Relaxed structures from a DFT study of interstitial O at the asymmetric 40.5° grain boundary (5 -14 3)/(-5 -13 6) (Σ23) in bcc Mo

They can include metastable forms and reference structures, such as a clean host or a free molecule. Learned potentials proposed many of the starting structures, and made any amorphous part.

The boundary with its guest (Mo286O2), relaxed in r2SCAN:
288
Lattice="10.4499 0 0.0027 0.95 14.4074 -0.0011 1.0443 4.0542 30.2938" pbc="T T T"
Mo 0.704 4.618 0.059
Mo 5.93 4.62 0.063
Mo 2.144 13.807 0.33
Mo 7.367 13.805 0.334
Mo 2.614 8.61 0.542
Mo 7.837 8.611 0.538
Mo 3.085 3.422 0.691
Mo 8.31 3.424 0.695
Mo 4.515 12.606 0.959
Mo 9.74 12.61 0.967
Mo 4.99 7.424 1.162
Mo 10.213 7.426 1.156
Mo 0.235 2.234 1.312
Mo 5.462 2.237 1.315
Mo 1.663 11.416 1.603
Mo 6.892 11.42 1.605
Mo 2.136 6.241 1.756
Mo 7.356 6.241 1.755
Mo 2.617 1.031 1.938
Mo 7.843 1.029 1.958
Mo 4.036 10.233 2.227
Mo 9.258 10.234 2.231
Mo 4.512 5.058 2.379
Mo 9.732 5.06 2.367
Mo 5.942 14.246 2.578
Mo 11.16 14.246 2.581
Mo 1.659 3.867 2.942
Mo 6.416 9.046 2.865
Mo 1.194 9.052 2.868
Mo 6.875 3.867 2.956
Mo 3.098 13.033 3.252
Mo 8.322 13.039 3.271
Mo 8.777 7.873 3.444
Mo 3.552 7.865 3.452
Mo 4.043 2.674 3.578
Mo 9.273 2.668 3.581
Mo 5.442 11.851 3.881
Mo 10.658 11.861 3.885
Mo 0.723 6.679 4.052
Mo 5.948 6.668 4.067
Mo 1.198 1.473 4.182
Mo 6.424 1.483 4.205
Mo 2.616 10.669 4.529
Mo 7.837 10.676 4.534
Mo 8.276 5.492 4.639
Mo 3.069 5.494 4.661
Mo 4.575 14.663 4.791
Mo 9.771 14.677 4.871
Mo 4.977 9.498 5.142
Mo 10.207 9.513 5.147
Mo 10.697 4.32 5.224
Mo 5.447 4.281 5.286
Mo 1.647 13.474 5.432
Mo 6.896 13.495 5.455
Mo 2.581 3.134 5.755
Mo 7.821 3.132 5.757
Mo 2.122 8.275 5.831
Mo 7.344 8.285 5.815
Mo 4.537 7.09 6.232
Mo 9.753 7.104 6.218
Mo 10.229 1.899 6.442
Mo 3.981 12.34 6.355
Mo 9.199 12.376 6.405
Mo 4.966 1.884 6.49
Mo 1.064 11.129 6.764
Mo 6.28 11.121 6.76
Mo 3.283 15.064 6.951
Mo 1.586 5.927 7.094
Mo 6.834 5.923 7.13
Mo 8.433 15.254 7.122
Mo 3.585 9.862 7.409
Mo 8.817 9.857 7.401
Mo 9.137 4.653 7.46
Mo 3.891 4.563 7.572
Mo 6.043 13.911 7.809
Mo 11.262 13.923 7.798
Mo 6.645 3.195 8.038
Mo 1.843 2.744 8.206
O 10.254 3.084 8.17
Mo 6.024 9.001 8.288
Mo 11.25 9.003 8.292
Mo 9.49 6.939 8.675
Mo 4.219 6.963 8.676
Mo 2.298 11.722 8.963
Mo 7.507 11.687 8.957
Mo 8.796 13.921 9.233
Mo 3.542 14.044 9.219
Mo 9.154 1.846 9.317
Mo 4.121 1.982 9.277
Mo 10.791 4.403 9.695
Mo 5.454 4.469 9.725
Mo 1.648 6.618 9.842
Mo 6.878 6.654 9.841
Mo 4.65 11.215 9.929
Mo 9.901 11.178 9.915
Mo 3.141 8.92 9.962
Mo 8.364 8.901 9.955
Mo 6 13.545 10.409
Mo 11.228 13.539 10.418
Mo 6.42 1.497 10.46
Mo 1.233 1.464 10.611
Mo 2.676 3.832 10.82
Mo 7.877 3.794 10.757
Mo 4.045 6.119 11.127
Mo 9.278 6.095 11.099
Mo 5.502 8.44 11.192
Mo 10.726 8.427 11.192
Mo 1.739 10.699 11.337
Mo 6.959 10.692 11.334
Mo 3.172 13.034 11.607
Mo 8.379 13.026 11.62
Mo 4.569 15.389 11.814
Mo 9.772 15.372 11.814
Mo 10.248 3.281 12.041
Mo 5.037 3.277 12.075
Mo 1.236 5.623 12.326
Mo 6.462 5.629 12.32
Mo 2.656 7.934 12.485
Mo 7.889 7.925 12.476
Mo 4.107 10.242 12.61
Mo 9.332 10.236 12.598
Mo 5.517 12.533 12.802
Mo 10.75 12.525 12.807
Mo 6.947 14.875 13.04
Mo 1.724 14.878 13.055
Mo 7.404 2.783 13.244
Mo 2.185 2.788 13.285
Mo 3.614 5.105 13.545
Mo 8.835 5.095 13.522
Mo 5.035 7.432 13.728
Mo 10.253 7.428 13.72
Mo 1.242 9.727 13.883
Mo 6.466 9.73 13.882
Mo 2.671 12.04 14.061
Mo 7.896 12.036 14.054
Mo 4.102 14.377 14.299
Mo 9.321 14.375 14.288
Mo 4.566 2.281 14.53
Mo 9.788 2.277 14.524
Mo 0.764 4.603 14.765
Mo 5.992 4.602 14.776
Mo 2.19 6.925 14.985
Mo 7.412 6.923 14.982
Mo 8.838 9.226 15.143
Mo 3.614 9.232 15.151
Mo 5.04 11.536 15.312
Mo 10.262 11.534 15.309
Mo 6.46 13.857 15.518
Mo 11.688 13.856 15.529
Mo 2.664 16.181 15.77
Mo 7.886 16.178 15.764
Mo 3.131 4.083 16.006
Mo 8.35 4.082 15.995
Mo 4.556 6.423 16.24
Mo 9.781 6.419 16.233
Mo 5.986 8.729 16.412
Mo 11.21 8.732 16.411
Mo 2.199 11.031 16.574
Mo 7.417 11.027 16.566
Mo 8.838 13.354 16.749
Mo 3.618 13.363 16.771
Mo 5.048 15.676 17.05
Mo 10.267 15.671 17.009
Mo 10.728 3.581 17.239
Mo 5.505 3.584 17.254
Mo 1.703 5.934 17.487
Mo 6.935 5.926 17.492
Mo 3.12 8.223 17.696
Mo 8.346 8.216 17.684
Mo 4.563 10.534 17.818
Mo 9.796 10.525 17.809
Mo 5.99 12.83 17.974
Mo 11.216 12.835 17.968
Mo 7.415 15.182 18.219
Mo 2.204 15.178 18.253
Mo 2.681 3.087 18.48
Mo 7.883 3.069 18.48
Mo 4.073 5.432 18.674
Mo 9.28 5.424 18.687
Mo 5.493 7.767 18.96
Mo 10.713 7.759 18.957
Mo 1.726 10.032 19.102
Mo 6.95 10.018 19.102
Mo 8.407 12.339 19.167
Mo 3.174 12.363 19.194
Mo 9.776 14.627 19.474
Mo 4.575 14.664 19.536
Mo 11.219 16.994 19.683
Mo 6.032 16.961 19.834
Mo 1.224 4.919 19.876
Mo 6.452 4.913 19.885
Mo 9.311 9.539 20.332
Mo 4.088 9.558 20.339
Mo 7.802 7.244 20.365
Mo 2.551 7.281 20.378
Mo 5.574 11.804 20.453
Mo 10.804 11.841 20.451
Mo 6.998 13.99 20.569
Mo 1.661 14.056 20.599
Mo 8.331 16.477 21.016
Mo 3.298 16.613 20.977
Mo 8.91 4.414 21.075
Mo 3.656 4.538 21.061
Mo 10.154 6.737 21.331
Mo 4.945 6.772 21.337
Mo 2.962 11.52 21.619
Mo 8.233 11.496 21.618
Mo 1.202 9.456 22.002
Mo 6.428 9.457 22.006
O 2.191 15.377 22.125
Mo 10.609 15.714 22.088
Mo 5.807 15.263 22.256
Mo 1.19 4.536 22.496
Mo 6.409 4.548 22.485
Mo 8.561 13.895 22.722
Mo 3.315 13.806 22.834
Mo 3.635 8.602 22.893
Mo 8.867 8.596 22.885
Mo 4.019 3.204 23.172
Mo 5.618 12.536 23.164
Mo 10.866 12.532 23.199
Mo 9.169 3.394 23.343
Mo 6.172 7.338 23.534
Mo 11.388 7.33 23.53
Mo 7.486 16.574 23.804
Mo 3.253 6.083 23.889
Mo 8.471 6.119 23.938
Mo 2.223 16.56 23.852
Mo 2.699 11.355 24.076
Mo 7.915 11.369 24.062
Mo 5.108 10.174 24.479
Mo 10.33 10.183 24.463
Mo 4.631 15.327 24.537
Mo 9.871 15.325 24.539
Mo 5.556 4.964 24.839
Mo 10.805 4.985 24.862
Mo 7.005 14.178 25.008
Mo 2.245 8.946 25.147
Mo 1.755 14.139 25.07
Mo 7.475 8.961 25.152
Mo 2.681 3.781 25.423
Mo 7.877 3.796 25.503
Mo 9.383 12.965 25.633
Mo 4.176 12.966 25.655
Mo 4.615 7.783 25.76
Mo 9.836 7.789 25.765
Mo 6.029 16.975 26.089
Mo 11.254 16.986 26.112
Mo 6.505 11.791 26.227
Mo 11.729 11.78 26.242
Mo 1.794 6.598 26.409
Mo 7.01 6.608 26.413
Mo 3.179 15.79 26.713
Mo 8.409 15.785 26.716
Mo 3.675 10.585 26.85
Mo 8.9 10.593 26.842
Mo 4.13 5.42 27.022
Mo 9.354 5.426 27.042
Mo 5.577 14.591 27.338
Mo 6.036 9.412 27.429
Mo 11.258 9.407 27.426
Mo 10.793 14.592 27.352
Mo 1.292 4.213 27.713
Mo 6.51 4.213 27.716
Mo 2.72 13.399 27.927
Mo 7.94 13.401 27.915
Mo 3.194 8.225 28.063
Mo 8.416 8.226 28.067
Mo 4.609 17.43 28.336
Mo 9.835 17.428 28.356
Mo 5.096 12.218 28.539
Mo 10.316 12.218 28.538
Mo 5.56 7.039 28.689
Mo 10.789 7.042 28.691
Mo 6.99 16.222 28.979
Mo 12.218 16.224 28.982
Mo 2.239 11.033 29.138
Mo 7.462 11.035 29.132
Mo 2.712 5.849 29.327
Mo 7.937 5.853 29.335
Mo 4.142 15.035 29.599
Mo 9.367 15.037 29.603
Mo 4.615 9.847 29.756
Mo 9.838 9.849 29.752
Mo 5.085 4.654 29.96
Mo 10.308 4.652 29.964
Mo 6.522 13.838 30.231
Mo 11.748 13.841 30.235
